Relaxed structures from a DFT study of these cases:
- dichlorobis(cyclopentadienyl)hafnium adsorbed on a full inhibitor layer of acetylacetone (enol) (bound by Hacac → C5H7O2* + ½ H2; 2.7 per nm²) on bare Cu(111)
- the reaction [C5H7O2]* + HfCp2Cl2 → Cl* + [C5H7O2]Hf(C5H5)2Cl* (HfCp2Cl2 = dichlorobis(cyclopentadienyl)hafnium) at a full inhibitor layer of acetylacetone (enol) (bound by Hacac → C5H7O2* + ½ H2; 2.7 per nm²) on bare Cu(111)
- dichlorobis(cyclopentadienyl)hafnium adsorbed on a full inhibitor layer of acetylacetone (enol) (bound by Hacac → C5H7O2* + ½ H2; 2.7 per nm²), less one molecule per cell, on bare Cu(111)
- the reaction HfCp2Cl2 → Hf(C5H5)2Cl* + Cl* (HfCp2Cl2 = dichlorobis(cyclopentadienyl)hafnium) at a full inhibitor layer of acetylacetone (enol) (bound by Hacac → C5H7O2* + ½ H2; 2.7 per nm²), less one molecule per cell, on bare Cu(111)

They can include metastable forms and reference structures, such as a clean host or a free molecule. Learned potentials proposed many of the starting structures, and made any amorphous part.

A slab (C15Cu108H21O6), relaxed in r2SCAN+rVV10 with the first 54 atoms held:
150
Lattice="13.0813 0 0 -6.5407 11.3288 0 0 0 25" pbc="T T F"
Cu 2.907 0 6
Cu 7.267 0 6
Cu 11.628 0 6
Cu 0.727 1.259 6
Cu 5.087 1.259 6
Cu 9.448 1.259 6
Cu -1.454 2.518 6
Cu 2.907 2.518 6
Cu 7.267 2.518 6
Cu 0.727 3.776 6
Cu 5.087 3.776 6
Cu 9.448 3.776 6
Cu -1.454 5.035 6
Cu 2.907 5.035 6
Cu 7.267 5.035 6
Cu -3.634 6.294 6
Cu 0.727 6.294 6
Cu 5.087 6.294 6
Cu -1.454 7.553 6
Cu 2.907 7.553 6
Cu 7.267 7.553 6
Cu -3.634 8.811 6
Cu 0.727 8.811 6
Cu 5.087 8.811 6
Cu -5.814 10.07 6
Cu -1.453 10.07 6
Cu 2.907 10.07 6
Cu 1.454 0 8.056
Cu 5.814 0 8.056
Cu 10.174 0 8.056
Cu -0.727 1.259 8.056
Cu 3.634 1.259 8.056
Cu 7.994 1.259 8.056
Cu 1.454 2.518 8.056
Cu 5.814 2.518 8.056
Cu 10.174 2.518 8.056
Cu -0.727 3.776 8.056
Cu 3.634 3.776 8.056
Cu 7.994 3.776 8.056
Cu -2.907 5.035 8.056
Cu 1.454 5.035 8.056
Cu 5.814 5.035 8.056
Cu -0.727 6.294 8.056
Cu 3.634 6.294 8.056
Cu 7.994 6.294 8.056
Cu -2.907 7.553 8.056
Cu 1.454 7.553 8.056
Cu 5.814 7.553 8.056
Cu -5.087 8.811 8.056
Cu -0.727 8.811 8.056
Cu 3.634 8.811 8.056
Cu -2.907 10.07 8.056
Cu 1.454 10.07 8.056
Cu 5.814 10.07 8.056
Cu 13.061 0.008 10.093
Cu 6.535 1.248 10.094
Cu 10.885 1.249 10.131
Cu 2.158 1.251 10.094
Cu -0.007 2.504 10.099
Cu 4.362 2.509 10.102
Cu 8.714 2.498 10.13
Cu 2.179 3.764 10.083
Cu 6.532 3.768 10.111
Cu 10.895 3.761 10.106
Cu 0.008 5.027 10.073
Cu 4.36 5.008 10.105
Cu 8.7 5.022 10.096
Cu -2.196 6.282 10.083
Cu 2.18 6.28 10.089
Cu 6.542 6.291 10.132
Cu 0.004 7.538 10.08
Cu 4.343 7.54 10.073
Cu -2.196 8.802 10.136
Cu 2.173 8.801 10.08
Cu 6.529 8.787 10.091
Cu -4.361 10.039 10.099
Cu -0.026 10.046 10.114
Cu 4.356 10.072 10.103
Cu -2.183 11.297 10.096
Cu 2.181 11.327 10.115
Cu 8.713 7.543 10.155
Cu 2.883 0.016 12.084
Cu 5.059 1.221 12.108
Cu 7.237 2.449 12.12
Cu 2.896 2.508 12.132
Cu -1.448 2.568 12.132
Cu 9.471 3.728 12.113
Cu 0.759 3.793 12.109
Cu -1.386 5.024 12.102
Cu 2.891 5.026 12.139
Cu 7.232 5.048 12.133
Cu -3.552 6.271 12.119
Cu 0.749 6.278 12.14
Cu 5.026 6.3 12.106
Cu -1.393 7.496 12.091
Cu 2.887 7.53 12.137
Cu 0.736 8.779 12.124
Cu 5.038 8.784 12.116
Cu 2.876 10.014 12.123
Cu 7.244 10.074 12.053
Cu 0.698 11.284 12.12
Cu 9.43 1.213 12.216
Cu 0.766 1.258 12.166
Cu 5.013 3.751 12.189
Cu 7.189 7.561 12.202
Cu -3.644 8.793 12.206
Cu -1.436 10.06 12.228
Cu 5.046 11.237 12.156
O 12.315 1.262 13.641
O 8.848 5.04 13.674
O 6.42 3.828 13.761
O -2.497 9.32 13.916
O 8.155 7.991 13.951
O 9.444 1.296 14.191
H 5.86 9.141 14.821
H 4.541 0.407 14.945
C -0.721 1.428 14.931
H 1.068 2.548 15.042
C 6.472 4.093 15.014
C 8.736 5.108 14.954
C 7.922 8.713 14.978
C -2.94 9.85 14.995
H 1.297 0.814 15.161
H -2.994 6.705 15.279
C 9.884 1.311 15.366
H 4.422 4.407 15.412
C 0.649 1.635 15.485
H -2.297 5.104 15.473
C 6.537 8.662 15.543
C -4.195 9.562 15.547
H 4.945 2.747 15.616
C 7.596 4.662 15.628
H 6.211 7.623 15.627
C -2.055 10.879 15.629
C -3.188 5.706 15.681
H -1.04 10.484 15.715
C 11.246 1.421 15.751
C 5.237 3.785 15.798
H 8.338 0.24 16.341
H 8.092 1.981 16.301
C 8.844 1.203 16.452
H 6.448 9.171 16.502
H -4.47 10.089 16.451
H 0.659 1.717 16.571
H -2.417 11.211 16.601
H 7.562 4.804 16.7
H 11.436 1.51 16.813
H 9.732 5.763 16.756
H 5.356 3.96 16.866
H 9.258 1.28 17.455

A slab (C25Cl2Cu108H31HfO6), relaxed in r2SCAN+rVV10 with the first 54 atoms held:
173
Lattice="13.0813 0 0 -6.5407 11.3288 0 0 0 25" pbc="T T F"
Cu 2.907 0 6
Cu 7.267 0 6
Cu 11.628 0 6
Cu 0.727 1.259 6
Cu 5.087 1.259 6
Cu 9.448 1.259 6
Cu -1.454 2.518 6
Cu 2.907 2.518 6
Cu 7.267 2.518 6
Cu 0.727 3.776 6
Cu 5.087 3.776 6
Cu 9.448 3.776 6
Cu -1.454 5.035 6
Cu 2.907 5.035 6
Cu 7.267 5.035 6
Cu -3.634 6.294 6
Cu 0.727 6.294 6
Cu 5.087 6.294 6
Cu -1.454 7.553 6
Cu 2.907 7.553 6
Cu 7.267 7.553 6
Cu -3.634 8.811 6
Cu 0.727 8.811 6
Cu 5.087 8.811 6
Cu -5.814 10.07 6
Cu -1.453 10.07 6
Cu 2.907 10.07 6
Cu 1.454 0 8.056
Cu 5.814 0 8.056
Cu 10.174 0 8.056
Cu -0.727 1.259 8.056
Cu 3.634 1.259 8.056
Cu 7.994 1.259 8.056
Cu 1.454 2.518 8.056
Cu 5.814 2.518 8.056
Cu 10.174 2.518 8.056
Cu -0.727 3.776 8.056
Cu 3.634 3.776 8.056
Cu 7.994 3.776 8.056
Cu -2.907 5.035 8.056
Cu 1.454 5.035 8.056
Cu 5.814 5.035 8.056
Cu -0.727 6.294 8.056
Cu 3.634 6.294 8.056
Cu 7.994 6.294 8.056
Cu -2.907 7.553 8.056
Cu 1.454 7.553 8.056
Cu 5.814 7.553 8.056
Cu -5.087 8.811 8.056
Cu -0.727 8.811 8.056
Cu 3.634 8.811 8.056
Cu -2.907 10.07 8.056
Cu 1.454 10.07 8.056
Cu 5.814 10.07 8.056
Cu 2.157 1.235 10.103
Cu 10.887 1.249 10.125
Cu 6.541 1.253 10.085
Cu -0.011 2.509 10.111
Cu 4.357 2.506 10.075
Cu 8.71 2.497 10.129
Cu 2.16 3.772 10.091
Cu 6.536 3.769 10.104
Cu 10.897 3.759 10.11
Cu 0.009 5.04 10.102
Cu 4.334 5.008 10.09
Cu 8.703 5.023 10.098
Cu -2.204 6.272 10.084
Cu 2.177 6.292 10.094
Cu 6.543 6.283 10.108
Cu 0.005 7.524 10.071
Cu 4.331 7.55 10.098
Cu 8.713 7.544 10.141
Cu -2.194 8.806 10.111
Cu 2.188 8.8 10.106
Cu 6.514 8.798 10.108
Cu -4.362 10.046 10.104
Cu -0.015 10.048 10.089
Cu 4.356 10.068 10.11
Cu -2.191 11.306 10.084
Cu 2.198 11.319 10.133
Cu 6.528 11.319 10.115
Cu 2.905 0.026 12.124
Cu 5.069 1.233 12.075
Cu 2.898 2.509 12.096
Cu 7.25 2.466 12.133
Cu -1.47 2.576 12.142
Cu 0.741 3.797 12.146
Cu 5.025 3.757 12.116
Cu 9.461 3.765 12.105
Cu -1.417 5.039 12.115
Cu 7.216 5.026 12.143
Cu 5.045 6.259 12.058
Cu -1.427 7.501 12.064
Cu 7.194 7.503 12.147
Cu 0.709 8.774 12.08
Cu 5.041 8.759 12.139
Cu -5.81 10.07 12.094
Cu 0.702 11.298 12.098
Cu 5.062 11.276 12.128
Cu 9.424 1.24 12.218
Cu 0.78 1.267 12.164
Cu 2.863 5.03 12.162
Cu -3.582 6.272 12.157
Cu 0.755 6.292 12.235
Cu 2.845 7.482 12.218
Cu -3.598 8.754 12.17
Cu 2.852 10.039 12.172
Cu -1.413 10.06 12.151
O -0.697 1.238 13.627
O 6.368 3.303 13.838
O 8.551 5.089 13.769
O 7.79 8.674 13.759
O -2.857 9.976 13.824
O 9.578 1.458 14.198
H 3.63 4.029 14.205
H 0.595 9.225 14.171
Cl 4.048 9.444 14.165
H 4.558 6.545 14.441
H -1.431 7.47 14.518
C -0.625 1.128 14.921
H 1.39 1.761 15.031
C 3.468 4.692 15.046
C 8.542 4.874 15.036
C 0.449 8.562 15.018
C 7.959 8.582 15.03
H 1.168 0.021 15.119
C 6.554 3.369 15.096
Cl -0.065 4.342 15.076
Hf 1.452 6.241 15.112
C -2.999 9.877 15.088
C 3.968 6.013 15.174
C -0.635 7.676 15.222
C 9.993 1.139 15.339
H 6.769 6.848 15.319
H 4.786 2.217 15.4
H -2.482 5.095 15.432
H -1.157 10.917 15.352
C 0.757 0.978 15.461
H -3.409 6.577 15.623
C 11.349 1.078 15.743
C 7.579 4.112 15.696
H 5.969 8.36 15.702
C -4.047 9.171 15.697
C 9.654 5.499 15.807
C 6.92 7.824 15.787
H 8.151 0.24 15.899
C 5.649 2.552 15.972
C -2 10.582 15.956
C 2.768 4.372 16.222
C 1.283 8.514 16.155
H 6.194 1.67 16.319
H 2.188 9.084 16.283
H 4.064 0.127 16.41
C 8.941 0.826 16.373
H 2.255 3.446 16.423
C 3.561 6.511 16.427
H 0.79 1.013 16.549
C -0.483 7.099 16.503
H 8.497 1.765 16.717
H 11.536 0.902 16.795
H 7.648 4.067 16.776
H 3.791 7.489 16.818
H 7.177 7.689 16.837
H -4.027 9.092 16.777
H -1.647 9.938 16.763
H 5.324 3.112 16.851
H 9.577 5.31 16.878
H -1.132 6.362 16.947
C 2.799 5.498 17.072
C 0.697 7.613 17.079
H 9.34 0.289 17.233
H 2.367 5.549 18.058
H 1.075 7.379 18.061

A slab (C25Cl2Cu108H31HfO6), relaxed in r2SCAN+rVV10 with the first 54 atoms held:
173
Lattice="13.0813 0 0 -6.5407 11.3288 0 0 0 25" pbc="T T F"
Cu 2.907 0 6
Cu 7.267 0 6
Cu 11.628 0 6
Cu 0.727 1.259 6
Cu 5.087 1.259 6
Cu 9.448 1.259 6
Cu -1.454 2.518 6
Cu 2.907 2.518 6
Cu 7.267 2.518 6
Cu 0.727 3.776 6
Cu 5.087 3.776 6
Cu 9.448 3.776 6
Cu -1.454 5.035 6
Cu 2.907 5.035 6
Cu 7.267 5.035 6
Cu -3.634 6.294 6
Cu 0.727 6.294 6
Cu 5.087 6.294 6
Cu -1.454 7.553 6
Cu 2.907 7.553 6
Cu 7.267 7.553 6
Cu -3.634 8.811 6
Cu 0.727 8.811 6
Cu 5.087 8.811 6
Cu -5.814 10.07 6
Cu -1.453 10.07 6
Cu 2.907 10.07 6
Cu 1.454 0 8.056
Cu 5.814 0 8.056
Cu 10.174 0 8.056
Cu -0.727 1.259 8.056
Cu 3.634 1.259 8.056
Cu 7.994 1.259 8.056
Cu 1.454 2.518 8.056
Cu 5.814 2.518 8.056
Cu 10.174 2.518 8.056
Cu -0.727 3.776 8.056
Cu 3.634 3.776 8.056
Cu 7.994 3.776 8.056
Cu -2.907 5.035 8.056
Cu 1.454 5.035 8.056
Cu 5.814 5.035 8.056
Cu -0.727 6.294 8.056
Cu 3.634 6.294 8.056
Cu 7.994 6.294 8.056
Cu -2.907 7.553 8.056
Cu 1.454 7.553 8.056
Cu 5.814 7.553 8.056
Cu -5.087 8.811 8.056
Cu -0.727 8.811 8.056
Cu 3.634 8.811 8.056
Cu -2.907 10.07 8.056
Cu 1.454 10.07 8.056
Cu 5.814 10.07 8.056
Cu 13.067 0.001 10.08
Cu 2.151 1.244 10.088
Cu 6.539 1.263 10.115
Cu 10.88 1.251 10.115
Cu -0.003 2.514 10.133
Cu 4.35 2.495 10.068
Cu 10.886 3.749 10.109
Cu 2.162 3.778 10.116
Cu 6.545 3.752 10.109
Cu 0.02 5.024 10.104
Cu 4.331 5.023 10.073
Cu 8.704 5.02 10.093
Cu -2.192 6.27 10.063
Cu 2.189 6.302 10.114
Cu 6.55 6.278 10.109
Cu 0.013 7.524 10.067
Cu 4.332 7.549 10.107
Cu 8.714 7.549 10.12
Cu -2.194 8.804 10.113
Cu 2.195 8.795 10.1
Cu 6.513 8.778 10.113
Cu -4.353 10.042 10.09
Cu -0.024 10.055 10.088
Cu 4.357 10.064 10.109
Cu -2.176 11.306 10.098
Cu 2.19 11.318 10.128
Cu 8.696 2.497 10.166
Cu 5.025 3.764 12.048
Cu -1.412 7.482 12.033
Cu 0.708 8.787 12.045
Cu 7.276 10.05 12.047
Cu 2.893 0.009 12.089
Cu 5.036 1.229 12.122
Cu 2.897 2.505 12.092
Cu -1.461 2.554 12.134
Cu 9.498 3.78 12.133
Cu -1.416 5.033 12.094
Cu 7.2 5.017 12.137
Cu -3.577 6.274 12.078
Cu 5.066 6.254 12.06
Cu 0.7 11.284 12.098
Cu 5.078 11.28 12.093
Cu 0.786 1.246 12.165
Cu 9.42 1.226 12.212
Cu 7.202 2.473 12.235
Cu 0.742 3.792 12.228
Cu 2.874 5.044 12.199
Cu 0.772 6.288 12.213
Cu 7.22 7.518 12.179
Cu -3.642 8.803 12.18
Cu 5.101 8.778 12.159
Cu 2.866 10.045 12.153
Cu -1.437 10.071 12.195
Cu 2.877 7.489 12.272
O 12.409 1.094 13.641
O 8.419 4.422 13.728
O 8.386 7.635 13.871
O -2.413 9.207 13.873
O 6.385 2.441 14.142
Cl 3.781 9.022 14.133
O 9.644 1.36 14.182
H 3.821 3.609 14.227
H 0.642 8.778 14.223
H 4.772 6.12 14.415
H -1.279 6.896 14.451
Cl 0.2 3.891 14.842
C 12.454 0.773 14.9
H -5.445 10.873 14.939
C 8.519 4.325 15.007
C 0.511 8.083 15.044
H 1.425 1.253 15.136
C 3.657 4.294 15.05
Hf 1.644 5.844 15.078
C 8.268 8.051 15.075
C -2.729 9.414 15.09
C 4.16 5.615 15.15
C -0.52 7.126 15.186
H -1.329 11.005 15.195
C 9.991 0.831 15.269
C 6.561 2.817 15.333
H -2.467 4.381 15.252
H -3.232 5.965 15.299
H 6.165 8.143 15.283
C 0.732 0.459 15.426
C 9.739 4.928 15.622
H 1.547 11.277 15.61
C 11.329 0.641 15.69
H 6.864 6.588 15.722
C -3.855 8.85 15.708
C 7.569 3.691 15.792
C 7.013 7.669 15.794
H 4.749 1.856 15.933
C -1.834 10.319 15.877
C 8.888 0.402 16.2
C 2.946 4.006 16.231
C 1.31 8.045 16.209
C 5.674 2.201 16.386
C 3.742 6.148 16.386
H 2.171 8.665 16.393
H -1.068 9.721 16.383
H 0.743 0.314 16.506
H 2.431 3.085 16.452
C -0.375 6.514 16.45
H -2.385 10.876 16.636
H 11.481 0.277 16.698
H 8.477 1.291 16.686
H 9.719 4.878 16.711
H -4.039 9.124 16.739
H 6.182 1.335 16.821
H -0.992 5.722 16.843
H 3.974 7.135 16.753
H 7.018 7.973 16.841
H 7.669 3.792 16.867
H 2.692 11.037 16.966
C 2.986 5.147 17.057
C 0.749 7.082 17.084
H 5.457 2.907 17.189
H 2.558 5.22 18.043
H 1.105 6.842 18.072

A slab (C15Cu108H21O6), relaxed in r2SCAN+rVV10 with the first 54 atoms held:
150
Lattice="13.0813 0 0 -6.5407 11.3288 0 0 0 25" pbc="T T F"
Cu 2.907 0 6
Cu 7.267 0 6
Cu 11.628 0 6
Cu 0.727 1.259 6
Cu 5.087 1.259 6
Cu 9.448 1.259 6
Cu -1.454 2.518 6
Cu 2.907 2.518 6
Cu 7.267 2.518 6
Cu 0.727 3.776 6
Cu 5.087 3.776 6
Cu 9.448 3.776 6
Cu -1.454 5.035 6
Cu 2.907 5.035 6
Cu 7.267 5.035 6
Cu -3.634 6.294 6
Cu 0.727 6.294 6
Cu 5.087 6.294 6
Cu -1.454 7.553 6
Cu 2.907 7.553 6
Cu 7.267 7.553 6
Cu -3.634 8.811 6
Cu 0.727 8.811 6
Cu 5.087 8.811 6
Cu -5.814 10.07 6
Cu -1.453 10.07 6
Cu 2.907 10.07 6
Cu 1.454 0 8.056
Cu 5.814 0 8.056
Cu 10.174 0 8.056
Cu -0.727 1.259 8.056
Cu 3.634 1.259 8.056
Cu 7.994 1.259 8.056
Cu 1.454 2.518 8.056
Cu 5.814 2.518 8.056
Cu 10.174 2.518 8.056
Cu -0.727 3.776 8.056
Cu 3.634 3.776 8.056
Cu 7.994 3.776 8.056
Cu -2.907 5.035 8.056
Cu 1.454 5.035 8.056
Cu 5.814 5.035 8.056
Cu -0.727 6.294 8.056
Cu 3.634 6.294 8.056
Cu 7.994 6.294 8.056
Cu -2.907 7.553 8.056
Cu 1.454 7.553 8.056
Cu 5.814 7.553 8.056
Cu -5.087 8.811 8.056
Cu -0.727 8.811 8.056
Cu 3.634 8.811 8.056
Cu -2.907 10.07 8.056
Cu 1.454 10.07 8.056
Cu 5.814 10.07 8.056
Cu 8.725 0 10.102
Cu 13.071 0.007 10.094
Cu 2.153 1.249 10.1
Cu 6.533 1.252 10.114
Cu 10.89 1.255 10.124
Cu -0.008 2.502 10.114
Cu 4.357 2.497 10.101
Cu 8.714 2.502 10.144
Cu 2.175 3.771 10.084
Cu 6.532 3.753 10.102
Cu 10.89 3.76 10.116
Cu 0.002 5.025 10.079
Cu 4.354 5.014 10.097
Cu 8.709 5.03 10.111
Cu -2.194 6.288 10.112
Cu 2.176 6.285 10.088
Cu 6.533 6.282 10.112
Cu -0.012 7.535 10.1
Cu 4.343 7.542 10.079
Cu 8.708 7.545 10.118
Cu -2.189 8.792 10.106
Cu 2.178 8.796 10.074
Cu 6.528 8.784 10.099
Cu -0.012 10.043 10.086
Cu -4.364 10.051 10.088
Cu 4.361 10.072 10.099
Cu -2.178 11.317 10.117
Cu 2.879 0.008 12.11
Cu 7.27 2.443 12.138
Cu 2.861 2.517 12.107
Cu -1.449 2.553 12.149
Cu 0.739 3.789 12.123
Cu 5.009 3.809 12.135
Cu 9.524 3.805 12.147
Cu -1.408 5.032 12.13
Cu 2.879 5.032 12.138
Cu 7.19 5.044 12.106
Cu -3.588 6.3 12.136
Cu 0.747 6.275 12.14
Cu 5.029 6.295 12.127
Cu 2.894 7.529 12.139
Cu 0.76 8.78 12.116
Cu 5.058 8.782 12.13
Cu -3.668 8.866 12.126
Cu 2.901 10.004 12.11
Cu 7.253 10.043 12.079
Cu -1.423 10.07 12.147
Cu 0.725 11.255 12.099
Cu 5.071 11.259 12.123
Cu 0.754 1.246 12.196
Cu 5.026 1.196 12.182
Cu 9.444 1.191 12.192
Cu -1.384 7.508 12.157
Cu 7.198 7.553 12.178
O 12.371 1.098 13.747
O 5.78 2.544 13.697
O 8.141 3.889 13.654
O -2.319 8.606 13.713
O 8.411 7.122 13.822
O 9.557 1.266 14.174
H -5.505 10.699 14.774
C 12.326 0.499 14.894
C 8.098 3.771 14.933
C 5.858 2.707 14.971
C 8.393 7.555 15.026
C -2.423 8.574 14.995
C 9.834 0.477 15.123
H 1.698 10.434 15.097
H 6.356 8.056 15.257
H 10.124 3.451 15.398
H 9.666 5.145 15.353
H -1.005 10.1 15.41
C 0.568 0.093 15.459
H 1.234 0.96 15.482
H 4.496 1.161 15.481
H 3.801 2.769 15.455
H -0.37 8.471 15.487
C 11.145 0.174 15.553
C 6.962 3.29 15.598
C 9.333 4.155 15.676
H 6.722 6.392 15.665
C -3.576 8.14 15.652
C -1.238 9.085 15.748
C 4.69 2.203 15.756
C 7.094 7.416 15.756
C 2.128 11.15 15.81
H 7.899 0.568 16.016
H 4.701 10.916 16.458
H -6.053 10.98 16.451
H 6.972 3.306 16.68
H -3.634 8.308 16.72
H 2.404 10.621 16.721
H 4.832 2.29 16.832
H 9.196 4.138 16.756
H 7.167 7.702 16.804
H -1.383 9.073 16.827
